Relaxed structures from a DFT study of interstitial F at the threading edge (a-type) dislocation in GaN (P63mc)

They can include metastable forms and reference structures, such as a clean host or a free molecule. Learned potentials proposed many of the starting structures, and made any amorphous part.

The defect in the perfect supercell (FGa336N336, charge +3, net moment 2 μB), relaxed in r2SCAN:
673
Lattice="17.5099 -19.2996 0 20.6935 19.2996 0 0 0 10.3674" pbc="T T T"
Ga 17.449 -17.446 0.039
Ga 15.88 -14.689 0.015
Ga 19.045 -14.668 0.04
Ga 14.305 -11.938 0.002
Ga 17.482 -11.924 0.011
Ga 20.673 -11.908 0.02
Ga 23.883 -11.915 0.015
Ga 15.904 -9.179 -0.001
Ga 19.088 -9.167 0.004
Ga 22.281 -9.167 0.004
Ga 25.472 -9.171 0.001
Ga 6.368 -3.707 0.004
Ga 1.57 -0.961 0.038
Ga 33.408 -0.922 0.002
Ga 36.584 -0.928 0.014
Ga 31.815 1.84 -0.001
Ga 34.985 1.842 0.011
Ga 8.001 4.634 0.032
Ga 33.404 4.6 0.002
Ga 9.563 7.373 0.004
Ga 22.274 12.845 0.001
Ga 25.463 12.845 0
Ga 17.493 15.616 0.002
Ga 20.675 15.601 0.01
Ga 23.863 15.583 0.015
Ga 22.271 -14.644 0.064
Ga 4.763 -1.003 0.067
Ga 3.121 1.86 0.061
N 11.134 -11.947 1.949
N 9.544 -9.193 1.946
N 12.727 -9.192 1.948
N 7.954 -6.439 1.947
N 11.139 -6.439 1.945
N 14.321 -6.433 1.946
N 17.503 -6.429 1.947
N 20.689 -6.428 1.948
N 23.873 -6.428 1.948
N 27.058 -6.429 1.947
N 30.24 -6.431 1.947
N 9.551 -3.688 1.945
N 12.733 -3.679 1.943
N 15.915 -3.674 1.943
N 19.099 -3.673 1.944
N 22.282 -3.672 1.945
N 25.465 -3.673 1.945
N 28.648 -3.674 1.946
N 31.831 -3.675 1.949
N 7.961 -0.947 1.93
N 11.145 -0.922 1.94
N 14.327 -0.918 1.941
N 17.509 -0.917 1.942
N 20.692 -0.916 1.942
N 23.874 -0.916 1.943
N 27.056 -0.917 1.945
N 30.239 -0.917 1.948
N 9.575 1.847 1.926
N 12.744 1.841 1.941
N 15.922 1.841 1.941
N 19.102 1.841 1.941
N 22.283 1.84 1.942
N 25.464 1.84 1.943
N 28.646 1.84 1.946
N 11.142 4.598 1.949
N 14.325 4.598 1.943
N 17.508 4.597 1.942
N 20.69 4.597 1.942
N 23.872 4.596 1.943
N 27.054 4.596 1.944
N 30.236 4.596 1.948
N 12.731 7.355 1.947
N 15.914 7.354 1.944
N 19.097 7.353 1.944
N 22.28 7.352 1.944
N 25.463 7.352 1.945
N 28.645 7.352 1.946
N 11.14 10.113 1.948
N 14.322 10.111 1.946
N 17.505 10.109 1.946
N 20.687 10.107 1.947
N 23.871 10.107 1.947
N 27.054 10.107 1.947
N 15.913 12.867 1.948
N 17.489 -17.457 1.98
N 15.906 -14.701 1.966
N 19.082 -14.692 1.981
N 22.268 -14.681 1.99
N 14.316 -11.946 1.954
N 17.497 -11.94 1.962
N 20.681 -11.936 1.968
N 23.874 -11.94 1.965
N 15.909 -9.187 1.951
N 19.092 -9.182 1.954
N 22.28 -9.184 1.955
N 25.466 -9.184 1.952
N 6.363 -3.684 1.955
N 1.584 -0.928 1.98
N 4.769 -0.949 1.991
N 33.421 -0.918 1.954
N 36.604 -0.919 1.965
N 6.377 1.84 1.957
N 31.827 1.84 1.951
N 35.007 1.84 1.961
N 3.158 1.852 2.008
N 7.969 4.609 1.97
N 33.418 4.597 1.954
N 9.549 7.358 1.955
N 19.095 12.864 1.951
N 22.278 12.861 1.953
N 25.463 12.862 1.952
N 17.503 15.623 1.954
N 20.686 15.62 1.961
N 23.869 15.616 1.965
Ga 4.779 0.892 2.526
Ga 8.024 0.885 2.513
Ga 14.3 -15.62 2.599
Ga 17.477 -15.611 2.614
Ga 20.672 -15.575 2.596
Ga 12.718 -12.863 2.591
Ga 15.897 -12.854 2.599
Ga 19.082 -12.832 2.609
Ga 22.279 -12.817 2.614
Ga 11.134 -10.111 2.587
Ga 14.315 -10.104 2.59
Ga 17.497 -10.089 2.594
Ga 20.684 -10.078 2.597
Ga 23.877 -10.083 2.595
Ga 27.063 -10.093 2.591
Ga 9.549 -7.361 2.585
Ga 12.733 -7.355 2.585
Ga 15.913 -7.344 2.587
Ga 19.096 -7.334 2.589
Ga 22.282 -7.334 2.59
Ga 25.467 -7.337 2.588
Ga 28.649 -7.344 2.587
Ga 4.772 -4.616 2.595
Ga 7.965 -4.614 2.588
Ga 11.153 -4.608 2.583
Ga 14.331 -4.596 2.583
Ga 17.51 -4.587 2.584
Ga 20.692 -4.584 2.585
Ga 23.874 -4.585 2.585
Ga 27.056 -4.588 2.585
Ga 30.235 -4.593 2.587
Ga 3.164 -1.871 2.621
Ga 6.385 -1.868 2.604
Ga 9.576 -1.861 2.579
Ga 12.75 -1.845 2.58
Ga 15.926 -1.837 2.581
Ga 19.104 -1.833 2.582
Ga 22.284 -1.832 2.582
Ga 25.464 -1.833 2.583
Ga 28.643 -1.836 2.585
Ga 31.82 -1.84 2.589
Ga 34.996 -1.847 2.596
Ga 1.536 0.897 2.59
Ga 11.175 0.912 2.577
Ga 14.344 0.918 2.579
Ga 17.517 0.921 2.58
Ga 20.694 0.922 2.581
Ga 23.873 0.922 2.582
Ga 27.051 0.921 2.584
Ga 30.229 0.919 2.587
Ga 33.402 0.916 2.594
Ga 36.572 0.911 2.608
Ga 6.376 3.716 2.564
Ga 9.57 3.682 2.594
Ga 12.746 3.68 2.584
Ga 15.923 3.678 2.581
Ga 19.102 3.677 2.581
Ga 22.282 3.677 2.581
Ga 25.461 3.676 2.583
Ga 28.64 3.676 2.585
Ga 31.818 3.677 2.59
Ga 11.149 6.442 2.589
Ga 14.329 6.437 2.584
Ga 17.508 6.433 2.582
Ga 20.689 6.431 2.582
Ga 23.87 6.43 2.583
Ga 27.052 6.43 2.584
Ga 30.232 6.432 2.587
Ga 7.967 6.46 2.606
Ga 12.734 9.196 2.586
Ga 15.914 9.19 2.585
Ga 19.095 9.186 2.585
Ga 22.278 9.183 2.585
Ga 25.462 9.183 2.585
Ga 28.645 9.184 2.585
Ga 14.319 11.948 2.586
Ga 17.499 11.941 2.587
Ga 20.682 11.936 2.589
Ga 23.869 11.934 2.59
Ga 27.057 11.935 2.588
Ga 15.904 14.7 2.589
Ga 19.083 14.691 2.593
Ga 22.269 14.683 2.598
Ga 20.662 17.441 2.607
N 8.04 0.871 4.45
N 12.727 -12.866 4.544
N 11.137 -10.11 4.539
N 14.322 -10.109 4.542
N 17.504 -10.103 4.546
N 20.686 -10.096 4.549
N 23.872 -10.099 4.548
N 27.055 -10.105 4.543
N 9.547 -7.355 4.538
N 12.734 -7.356 4.537
N 15.915 -7.35 4.539
N 19.097 -7.344 4.541
N 22.281 -7.344 4.542
N 25.465 -7.346 4.54
N 28.647 -7.349 4.539
N 4.771 -4.596 4.548
N 7.957 -4.599 4.541
N 11.149 -4.605 4.534
N 14.329 -4.597 4.535
N 17.509 -4.591 4.536
N 20.691 -4.59 4.537
N 23.874 -4.59 4.537
N 27.056 -4.591 4.538
N 30.238 -4.594 4.539
N 9.568 -1.857 4.531
N 12.744 -1.844 4.532
N 15.922 -1.838 4.533
N 19.102 -1.835 4.534
N 22.283 -1.835 4.535
N 25.465 -1.835 4.536
N 28.647 -1.836 4.538
N 31.829 -1.838 4.542
N 35.011 -1.839 4.549
N 4.785 0.909 4.528
N 11.167 0.911 4.528
N 14.337 0.917 4.531
N 17.513 0.92 4.532
N 20.693 0.921 4.533
N 23.873 0.921 4.534
N 27.055 0.92 4.536
N 30.236 0.919 4.54
N 33.417 0.918 4.546
N 6.357 3.689 4.534
N 12.732 3.677 4.537
N 15.915 3.678 4.534
N 19.098 3.678 4.533
N 22.281 3.678 4.534
N 25.463 3.677 4.535
N 28.645 3.677 4.538
N 31.828 3.676 4.543
N 11.137 6.433 4.542
N 14.321 6.435 4.537
N 17.505 6.434 4.535
N 20.688 6.434 4.535
N 23.871 6.434 4.535
N 27.054 6.433 4.537
N 30.237 6.433 4.539
N 12.728 9.191 4.539
N 15.911 9.191 4.537
N 19.095 9.19 4.537
N 22.279 9.19 4.538
N 25.463 9.19 4.538
N 28.646 9.189 4.538
N 14.32 11.948 4.539
N 17.502 11.947 4.54
N 20.685 11.946 4.542
N 23.871 11.946 4.542
N 27.055 11.945 4.54
N 15.91 14.704 4.542
N 19.092 14.702 4.546
N 14.317 -15.623 4.551
N 17.502 -15.622 4.568
N 20.687 -15.605 4.585
N 15.91 -12.865 4.552
N 19.093 -12.859 4.562
N 22.277 -12.851 4.564
N 3.177 -1.839 4.574
N 6.369 -1.837 4.56
N 1.576 0.911 4.576
N 36.602 0.918 4.561
N 9.543 3.672 4.551
N 7.952 6.435 4.56
N 22.277 14.702 4.55
N 20.684 17.46 4.561
Ga 3.179 1.84 4.88
Ga 6.454 1.815 4.853
Ga 17.47 -17.452 5.192
Ga 15.887 -14.692 5.194
Ga 19.064 -14.678 5.194
Ga 22.29 -14.67 5.184
Ga 11.128 -11.947 5.18
Ga 14.306 -11.94 5.184
Ga 17.485 -11.926 5.186
Ga 20.677 -11.914 5.19
Ga 23.882 -11.918 5.189
Ga 9.543 -9.197 5.177
Ga 12.725 -9.191 5.179
Ga 15.905 -9.18 5.181
Ga 19.089 -9.169 5.183
Ga 22.281 -9.168 5.185
Ga 25.472 -9.172 5.182
Ga 7.956 -6.449 5.178
Ga 11.143 -6.445 5.175
Ga 14.323 -6.432 5.176
Ga 17.504 -6.422 5.178
Ga 20.689 -6.419 5.179
Ga 23.875 -6.42 5.179
Ga 27.059 -6.423 5.178
Ga 30.24 -6.43 5.178
Ga 6.369 -3.702 5.184
Ga 9.564 -3.702 5.171
Ga 12.743 -3.684 5.173
Ga 15.921 -3.673 5.174
Ga 19.102 -3.668 5.175
Ga 22.284 -3.667 5.176
Ga 25.465 -3.669 5.176
Ga 28.646 -3.672 5.177
Ga 31.825 -3.677 5.18
Ga 7.992 -0.952 5.16
Ga 1.573 -0.948 5.195
Ga 4.777 -0.943 5.174
Ga 11.166 -0.931 5.168
Ga 14.34 -0.92 5.171
Ga 17.516 -0.915 5.172
Ga 20.694 -0.914 5.173
Ga 23.874 -0.914 5.174
Ga 27.053 -0.916 5.176
Ga 30.232 -0.918 5.179
Ga 33.409 -0.921 5.184
Ga 36.587 -0.928 5.192
Ga 9.6 1.832 5.156
Ga 12.764 1.84 5.168
Ga 15.932 1.841 5.171
Ga 19.106 1.841 5.172
Ga 22.284 1.841 5.173
Ga 25.462 1.84 5.174
Ga 28.64 1.839 5.177
Ga 31.816 1.839 5.181
Ga 34.989 1.842 5.186
Ga 7.969 4.606 5.185
Ga 11.156 4.603 5.18
Ga 14.334 4.6 5.174
Ga 17.512 4.597 5.173
Ga 20.691 4.595 5.173
Ga 23.871 4.594 5.174
Ga 27.051 4.594 5.176
Ga 30.229 4.596 5.179
Ga 33.405 4.6 5.184
Ga 19.098 7.35 5.175
Ga 22.28 7.348 5.175
Ga 25.461 7.347 5.176
Ga 28.642 7.349 5.177
Ga 9.561 7.367 5.181
Ga 12.739 7.358 5.178
Ga 15.918 7.354 5.175
Ga 11.144 10.119 5.179
Ga 14.324 10.111 5.177
Ga 17.504 10.105 5.177
Ga 20.686 10.1 5.178
Ga 23.87 10.099 5.178
Ga 27.053 10.099 5.178
Ga 22.275 12.848 5.182
Ga 25.464 12.848 5.182
Ga 15.909 12.863 5.179
Ga 19.09 12.855 5.181
Ga 17.494 15.616 5.184
Ga 20.677 15.603 5.186
Ga 23.869 15.592 5.189
N 6.754 1.613 6.793
N 15.903 -14.701 7.148
N 22.234 -14.591 7.149
N 11.132 -11.947 7.132
N 14.312 -11.945 7.137
N 17.481 -11.931 7.14
N 20.656 -11.906 7.146
N 23.881 -11.922 7.145
N 9.543 -9.194 7.13
N 12.726 -9.194 7.131
N 15.904 -9.184 7.133
N 19.082 -9.172 7.136
N 22.279 -9.179 7.139
N 25.471 -9.178 7.135
N 7.952 -6.441 7.131
N 11.141 -6.447 7.128
N 14.32 -6.433 7.129
N 17.501 -6.425 7.13
N 20.688 -6.426 7.132
N 23.874 -6.427 7.132
N 27.059 -6.427 7.131
N 30.241 -6.431 7.13
N 6.358 -3.683 7.137
N 9.558 -3.711 7.124
N 12.735 -3.683 7.126
N 15.916 -3.674 7.126
N 19.099 -3.672 7.127
N 22.282 -3.672 7.128
N 25.466 -3.672 7.129
N 28.649 -3.673 7.13
N 31.831 -3.675 7.133
N 7.995 -0.986 7.123
N 4.746 -0.932 7.145
N 11.156 -0.928 7.124
N 14.333 -0.918 7.125
N 17.512 -0.916 7.125
N 20.692 -0.916 7.126
N 23.874 -0.916 7.127
N 27.056 -0.917 7.128
N 30.238 -0.917 7.131
N 33.419 -0.917 7.137
N 36.602 -0.918 7.149
N 9.63 1.836 7.118
N 12.769 1.845 7.121
N 15.93 1.842 7.124
N 19.104 1.841 7.125
N 22.284 1.841 7.125
N 25.464 1.84 7.127
N 28.644 1.84 7.129
N 31.822 1.841 7.134
N 34.993 1.846 7.139
N 11.133 4.597 7.133
N 14.325 4.6 7.127
N 17.508 4.598 7.126
N 20.69 4.597 7.126
N 23.872 4.596 7.126
N 27.054 4.596 7.128
N 30.235 4.597 7.131
N 33.415 4.599 7.137
N 9.555 7.361 7.135
N 12.732 7.354 7.131
N 15.915 7.354 7.128
N 19.097 7.352 7.127
N 22.28 7.352 7.128
N 25.462 7.351 7.128
N 28.644 7.351 7.129
N 11.142 10.114 7.132
N 14.322 10.11 7.13
N 17.504 10.108 7.13
N 20.687 10.105 7.13
N 23.871 10.106 7.131
N 27.053 10.105 7.13
N 15.913 12.866 7.132
N 19.095 12.861 7.134
N 22.278 12.856 7.135
N 25.462 12.86 7.135
N 17.503 15.622 7.137
N 20.685 15.608 7.14
N 23.866 15.603 7.142
N 17.474 -17.448 7.151
N 19.064 -14.689 7.153
N 1.581 -0.934 7.157
F 3.071 1.784 7.21
N 7.934 4.596 7.15
N 5.777 2.12 7.428
Ga 14.294 -15.615 7.784
Ga 17.463 -15.607 7.809
Ga 12.714 -12.862 7.775
Ga 15.889 -12.853 7.784
Ga 19.057 -12.794 7.792
Ga 22.264 -12.722 7.795
Ga 11.133 -10.111 7.771
Ga 14.313 -10.104 7.774
Ga 17.49 -10.08 7.778
Ga 20.673 -10.053 7.783
Ga 23.882 -10.064 7.781
Ga 27.066 -10.088 7.775
Ga 9.549 -7.363 7.769
Ga 12.734 -7.359 7.769
Ga 15.912 -7.342 7.771
Ga 19.093 -7.327 7.773
Ga 22.282 -7.328 7.773
Ga 25.469 -7.332 7.772
Ga 28.65 -7.343 7.77
Ga 4.772 -4.623 7.782
Ga 7.965 -4.619 7.772
Ga 11.16 -4.621 7.768
Ga 14.333 -4.597 7.767
Ga 17.51 -4.585 7.768
Ga 20.692 -4.582 7.768
Ga 23.875 -4.583 7.769
Ga 27.056 -4.586 7.769
Ga 30.235 -4.593 7.77
Ga 3.146 -1.908 7.803
Ga 6.395 -1.879 7.784
Ga 9.61 -1.904 7.767
Ga 12.76 -1.851 7.765
Ga 15.929 -1.837 7.765
Ga 19.105 -1.832 7.765
Ga 22.284 -1.831 7.766
Ga 25.464 -1.832 7.767
Ga 28.642 -1.835 7.769
Ga 31.819 -1.841 7.773
Ga 34.99 -1.849 7.781
Ga 8.232 0.77 7.814
Ga 11.23 0.905 7.765
Ga 14.359 0.918 7.765
Ga 17.522 0.922 7.764
Ga 20.696 0.922 7.765
Ga 23.873 0.922 7.766
Ga 27.051 0.921 7.768
Ga 30.226 0.919 7.771
Ga 33.393 0.916 7.778
Ga 36.532 0.911 7.79
Ga 9.562 3.679 7.777
Ga 12.746 3.683 7.767
Ga 15.924 3.679 7.765
Ga 19.102 3.678 7.764
Ga 22.282 3.677 7.765
Ga 25.461 3.676 7.766
Ga 28.64 3.676 7.769
Ga 31.816 3.678 7.774
Ga 11.152 6.442 7.774
Ga 14.33 6.438 7.768
Ga 17.509 6.433 7.766
Ga 20.689 6.431 7.766
Ga 23.87 6.43 7.767
Ga 27.051 6.43 7.768
Ga 30.231 6.432 7.77
Ga 7.979 6.481 7.783
Ga 12.735 9.196 7.77
Ga 15.914 9.19 7.768
Ga 19.094 9.185 7.768
Ga 22.278 9.182 7.769
Ga 25.461 9.181 7.769
Ga 28.644 9.184 7.769
Ga 14.319 11.948 7.77
Ga 17.498 11.94 7.771
Ga 20.681 11.932 7.773
Ga 23.869 11.931 7.774
Ga 27.056 11.932 7.772
Ga 15.903 14.699 7.773
Ga 19.078 14.684 7.778
Ga 22.266 14.672 7.783
Ga 20.64 17.41 7.792
Ga 20.661 -15.308 7.898
Ga 1.31 0.78 7.889
Ga 6.314 3.978 7.918
Ga 4.641 0.697 8.014
N 14.315 -15.623 9.735
N 12.726 -12.866 9.728
N 15.909 -12.863 9.736
N 19.091 -12.857 9.741
N 22.271 -12.841 9.743
N 11.137 -10.11 9.723
N 14.321 -10.108 9.726
N 17.503 -10.102 9.73
N 20.684 -10.093 9.734
N 23.871 -10.097 9.732
N 27.056 -10.102 9.726
N 9.547 -7.354 9.721
N 12.732 -7.354 9.722
N 15.915 -7.349 9.723
N 19.096 -7.342 9.725
N 22.281 -7.343 9.726
N 25.465 -7.345 9.724
N 28.647 -7.348 9.723
N 4.768 -4.599 9.733
N 7.957 -4.598 9.723
N 11.145 -4.601 9.72
N 14.327 -4.595 9.719
N 17.508 -4.591 9.72
N 20.691 -4.589 9.721
N 23.873 -4.59 9.721
N 27.056 -4.591 9.722
N 30.238 -4.593 9.723
N 3.169 -1.85 9.747
N 6.354 -1.841 9.728
N 9.556 -1.846 9.716
N 12.738 -1.841 9.717
N 15.92 -1.837 9.717
N 19.101 -1.835 9.718
N 22.283 -1.834 9.719
N 25.465 -1.835 9.72
N 28.646 -1.836 9.722
N 31.828 -1.838 9.725
N 35.01 -1.839 9.732
N 7.952 0.917 9.71
N 11.151 0.914 9.713
N 14.331 0.918 9.717
N 17.511 0.92 9.717
N 20.692 0.921 9.717
N 23.873 0.921 9.718
N 27.054 0.92 9.72
N 30.235 0.919 9.723
N 33.416 0.918 9.73
N 36.595 0.918 9.739
N 9.544 3.682 9.723
N 12.731 3.676 9.719
N 15.915 3.677 9.717
N 19.098 3.678 9.717
N 22.281 3.678 9.718
N 25.463 3.677 9.719
N 28.645 3.677 9.721
N 31.827 3.676 9.726
N 7.953 6.446 9.733
N 11.137 6.436 9.726
N 14.321 6.434 9.72
N 17.504 6.434 9.719
N 20.688 6.434 9.719
N 23.871 6.434 9.719
N 27.054 6.433 9.72
N 30.237 6.433 9.723
N 12.729 9.192 9.723
N 15.911 9.191 9.721
N 19.094 9.19 9.721
N 22.278 9.19 9.721
N 25.463 9.19 9.722
N 28.647 9.19 9.722
N 14.32 11.948 9.723
N 17.502 11.946 9.724
N 20.684 11.944 9.725
N 23.87 11.945 9.726
N 27.055 11.945 9.724
N 15.91 14.704 9.726
N 19.091 14.702 9.73
N 22.273 14.698 9.734
N 20.682 17.458 9.74
N 17.496 -15.621 9.753
N 20.682 -15.612 9.765
N 1.565 0.915 9.765
N 6.355 3.725 9.807
N 4.717 0.895 9.859
Ga 11.128 -11.946 10.364
Ga 9.543 -9.196 10.361
Ga 12.724 -9.19 10.363
Ga 7.957 -6.449 10.363
Ga 11.142 -6.443 10.361
Ga 14.322 -6.431 10.361
Ga 17.503 -6.422 10.362
Ga 20.689 -6.418 10.363
Ga 23.875 -6.419 10.363
Ga 27.059 -6.423 10.362
Ga 30.24 -6.429 10.362
Ga 9.559 -3.696 10.363
Ga 12.741 -3.682 10.358
Ga 15.92 -3.672 10.358
Ga 19.101 -3.668 10.359
Ga 22.283 -3.667 10.36
Ga 25.465 -3.668 10.36
Ga 28.646 -3.672 10.361
Ga 31.825 -3.677 10.364
Ga 7.968 -0.955 10.359
Ga 11.159 -0.928 10.357
Ga 14.337 -0.919 10.357
Ga 17.514 -0.915 10.357
Ga 20.694 -0.914 10.357
Ga 23.874 -0.914 10.358
Ga 27.053 -0.916 10.36
Ga 30.231 -0.918 10.363
Ga 12.756 1.842 10.359
Ga 15.929 1.841 10.357
Ga 19.105 1.841 10.356
Ga 22.283 1.841 10.357
Ga 25.462 1.84 10.358
Ga 28.64 1.839 10.361
Ga 6.382 1.859 10.364
Ga 9.589 1.853 10.355
Ga 11.16 4.606 10.364
Ga 14.334 4.6 10.358
Ga 17.512 4.597 10.357
Ga 20.691 4.595 10.357
Ga 23.871 4.594 10.358
Ga 27.051 4.594 10.359
Ga 30.229 4.596 10.363
Ga 19.098 7.35 10.359
Ga 22.279 7.347 10.359
Ga 25.461 7.347 10.36
Ga 28.642 7.349 10.361
Ga 12.74 7.36 10.362
Ga 15.918 7.354 10.359
Ga 11.145 10.12 10.364
Ga 14.324 10.112 10.361
Ga 17.504 10.105 10.361
Ga 20.685 10.099 10.362
Ga 23.869 10.098 10.362
Ga 27.054 10.099 10.362
Ga 15.909 12.863 10.363
Ga 19.09 12.854 10.366
